Relaxed structures from a DFT study of InCl3 adsorbed on bare W(110)

They can include metastable forms and reference structures, such as a clean host or a free molecule. Learned potentials proposed many of the starting structures, and made any amorphous part.

A slab (Cl3InW64), relaxed in r2SCAN+rVV10 with the first 32 atoms held:
68
Lattice="10.9511 0 0 -3.6504 10.3248 0 0 0 28" pbc="T T F"
W 0.913 1.291 5
W 3.65 1.291 5
W 6.388 1.291 5
W 9.126 1.291 5
W 0 3.872 5
W 2.738 3.872 5
W 5.476 3.872 5
W 8.213 3.872 5
W -0.913 6.453 5
W 1.825 6.453 5
W 4.563 6.453 5
W 7.301 6.453 5
W -1.825 9.034 5
W 0.913 9.034 5
W 3.65 9.034 5
W 6.388 9.034 5
W 0 0 7.235
W 2.738 0 7.235
W 5.476 0 7.235
W 8.213 0 7.235
W -0.913 2.581 7.235
W 1.825 2.581 7.235
W 4.563 2.581 7.235
W 7.301 2.581 7.235
W -1.825 5.162 7.235
W 0.913 5.162 7.235
W 3.65 5.162 7.235
W 6.388 5.162 7.235
W -2.738 7.744 7.235
W 0 7.744 7.235
W 2.738 7.744 7.235
W 5.476 7.744 7.235
W 0.91 1.294 9.485
W 3.657 1.286 9.463
W 6.394 1.292 9.469
W 9.128 1.286 9.483
W -0.013 3.881 9.456
W 2.734 3.873 9.485
W 5.473 3.864 9.458
W 8.21 3.876 9.482
W 4.566 6.45 9.493
W -0.918 6.455 9.482
W 1.83 6.452 9.483
W 7.292 6.459 9.487
W -1.819 9.039 9.458
W 0.913 9.029 9.469
W 3.643 9.039 9.466
W 6.392 9.033 9.493
W 2.737 0.008 11.632
W 1.843 2.569 11.615
W 4.555 2.579 11.632
W 7.247 2.631 11.623
W -1.765 5.12 11.633
W -0.065 7.777 11.623
W 8.222 0.029 11.677
W 10.022 2.598 11.665
W 3.688 5.106 11.656
W 0.891 5.172 11.665
W 6.379 5.154 11.679
W 2.713 7.725 11.677
W -2.734 7.755 11.679
W 5.413 7.787 11.661
W -3.585 10.308 11.657
W 1.836 10.317 11.659
Cl 9.81 0.942 13.594
Cl 2.382 5.924 13.593
Cl 6.754 6.84 13.56
In 3.241 9.323 14.084

A slab (Cl3InW64), relaxed in r2SCAN+rVV10 with the first 32 atoms held:
68
Lattice="10.9511 0 0 -3.6504 10.3248 0 0 0 28" pbc="T T F"
W 0.913 1.291 5
W 3.65 1.291 5
W 6.388 1.291 5
W 9.126 1.291 5
W 0 3.872 5
W 2.738 3.872 5
W 5.476 3.872 5
W 8.213 3.872 5
W -0.913 6.453 5
W 1.825 6.453 5
W 4.563 6.453 5
W 7.301 6.453 5
W -1.825 9.034 5
W 0.913 9.034 5
W 3.65 9.034 5
W 6.388 9.034 5
W 0 0 7.235
W 2.738 0 7.235
W 5.476 0 7.235
W 8.213 0 7.235
W -0.913 2.581 7.235
W 1.825 2.581 7.235
W 4.563 2.581 7.235
W 7.301 2.581 7.235
W -1.825 5.162 7.235
W 0.913 5.162 7.235
W 3.65 5.162 7.235
W 6.388 5.162 7.235
W -2.738 7.744 7.235
W 0 7.744 7.235
W 2.738 7.744 7.235
W 5.476 7.744 7.235
W 0.915 1.287 9.49
W 3.646 1.286 9.482
W 6.392 1.29 9.477
W 9.121 1.307 9.467
W 0.001 3.871 9.474
W 2.739 3.867 9.488
W 5.482 3.87 9.463
W 8.216 3.876 9.475
W -0.908 6.449 9.474
W 1.82 6.443 9.467
W 4.558 6.46 9.493
W 7.306 6.465 9.453
W -1.823 9.025 9.46
W 0.91 9.024 9.48
W 3.652 9.032 9.489
W 6.379 9.041 9.489
W 10.026 2.562 11.635
W -1.82 5.152 11.632
W 0.927 5.165 11.639
W 6.399 5.202 11.637
W -2.736 7.749 11.615
W 0.015 7.764 11.636
W 1.831 10.319 11.626
W 7.3 10.32 11.625
W 8.202 0.033 11.687
W 4.551 2.543 11.671
W 7.285 2.55 11.674
W 1.754 2.621 11.674
W 3.649 5.16 11.651
W 2.714 7.739 11.678
W 5.533 7.709 11.679
W -0.903 10.303 11.671
Cl 3.014 1.659 13.576
Cl 4.217 8.623 13.565
In 5.757 3.996 13.945
Cl 5.199 3.46 16.14

A slab (Cl3InW64), relaxed in rev-vdW-DF2 with the first 32 atoms held:
68
Lattice="10.9873 0 0 -3.6624 10.3589 0 0 0 28.0924" pbc="T T F"
W 0.916 1.295 5.016
W 3.662 1.295 5.016
W 6.409 1.295 5.016
W 9.156 1.295 5.016
W 0 3.885 5.016
W 2.747 3.885 5.016
W 5.494 3.885 5.016
W 8.24 3.885 5.016
W -0.916 6.474 5.016
W 1.831 6.474 5.016
W 4.578 6.474 5.016
W 7.325 6.474 5.016
W -1.831 9.064 5.016
W 0.916 9.064 5.016
W 3.662 9.064 5.016
W 6.409 9.064 5.016
W 0 0 7.259
W 2.747 0 7.259
W 5.494 0 7.259
W 8.24 0 7.259
W -0.916 2.59 7.259
W 1.831 2.59 7.259
W 4.578 2.59 7.259
W 7.325 2.59 7.259
W -1.831 5.179 7.259
W 0.916 5.179 7.259
W 3.662 5.179 7.259
W 6.409 5.179 7.259
W -2.747 7.77 7.259
W 0 7.77 7.259
W 2.747 7.77 7.259
W 5.494 7.77 7.259
W 0.923 1.291 9.505
W 3.671 1.285 9.519
W 6.397 1.3 9.513
W 9.157 1.294 9.493
W -0.003 3.891 9.512
W 2.752 3.883 9.514
W 5.492 3.895 9.508
W 8.226 3.888 9.496
W -0.915 6.475 9.514
W 1.827 6.475 9.502
W 4.584 6.461 9.505
W 7.332 6.474 9.498
W -1.835 9.061 9.492
W 0.907 9.079 9.505
W 3.658 9.064 9.496
W 6.414 9.066 9.498
W 0.029 0.006 11.676
W 8.254 0.045 11.679
W 1.763 2.611 11.664
W 4.585 2.587 11.722
W 7.377 2.584 11.654
W 10.071 2.579 11.664
W 0.965 5.136 11.702
W 3.594 5.202 11.691
W 6.445 5.178 11.704
W 9.108 5.184 11.708
W 2.729 7.747 11.659
W -0.041 7.768 11.678
W 5.497 7.803 11.679
W 8.191 7.806 11.654
W 1.915 10.328 11.725
W -0.939 10.35 11.703
Cl 4.2 0.835 13.624
Cl 4.933 4.431 13.63
Cl -0.349 6.047 13.612
In 3.825 8.928 14.013

A slab (Cl3InW64), relaxed in vdW-DF2 with the first 32 atoms held:
68
Lattice="11.2424 0 0 -3.7475 10.5994 0 0 0 28.7448" pbc="T T F"
W 0.937 1.325 5.133
W 3.747 1.325 5.133
W 6.558 1.325 5.133
W 9.369 1.325 5.133
W 0 3.975 5.133
W 2.811 3.975 5.133
W 5.622 3.975 5.133
W 8.431 3.975 5.133
W -0.937 6.625 5.133
W 1.873 6.625 5.133
W 4.684 6.625 5.133
W 7.495 6.625 5.133
W -1.874 9.274 5.133
W 0.937 9.274 5.133
W 3.747 9.274 5.133
W 6.558 9.274 5.133
W 0 0 7.428
W 2.811 0 7.428
W 5.622 0 7.428
W 8.431 0 7.428
W -0.937 2.65 7.428
W 1.873 2.65 7.428
W 4.684 2.65 7.428
W 7.495 2.65 7.428
W -1.874 5.299 7.428
W 0.937 5.299 7.428
W 3.747 5.299 7.428
W 6.558 5.299 7.428
W -2.811 7.95 7.428
W 0 7.95 7.428
W 2.811 7.95 7.428
W 5.622 7.95 7.428
W 0.941 1.321 9.727
W 6.554 1.325 9.726
W 9.368 1.324 9.718
W -0.007 3.984 9.74
W 2.801 3.98 9.724
W 5.613 3.992 9.739
W 8.412 3.983 9.725
W -0.934 6.624 9.743
W 1.878 6.617 9.731
W 4.689 6.607 9.736
W 7.501 6.619 9.727
W -1.879 9.275 9.717
W 0.925 9.287 9.735
W 3.74 9.275 9.718
W 6.561 9.277 9.719
W 3.755 1.323 9.751
W 4.651 2.628 11.924
W 10.289 2.633 11.934
W 1.797 2.671 11.935
W 7.511 2.653 11.921
W 2.801 7.946 11.933
W -0.04 7.96 11.946
W 5.633 8.022 11.935
W 8.392 8.001 11.926
W 0.028 0.013 11.951
W 8.433 0.049 11.96
W 1.015 5.254 11.982
W 3.696 5.316 11.999
W 6.612 5.29 12.007
W 9.302 5.32 11.987
W -0.983 10.578 11.987
W 1.964 10.554 11.994
Cl 4.344 0.873 13.999
Cl -0.324 6.122 13.997
Cl 5.149 5.174 14.144
In 3.93 9.12 14.461
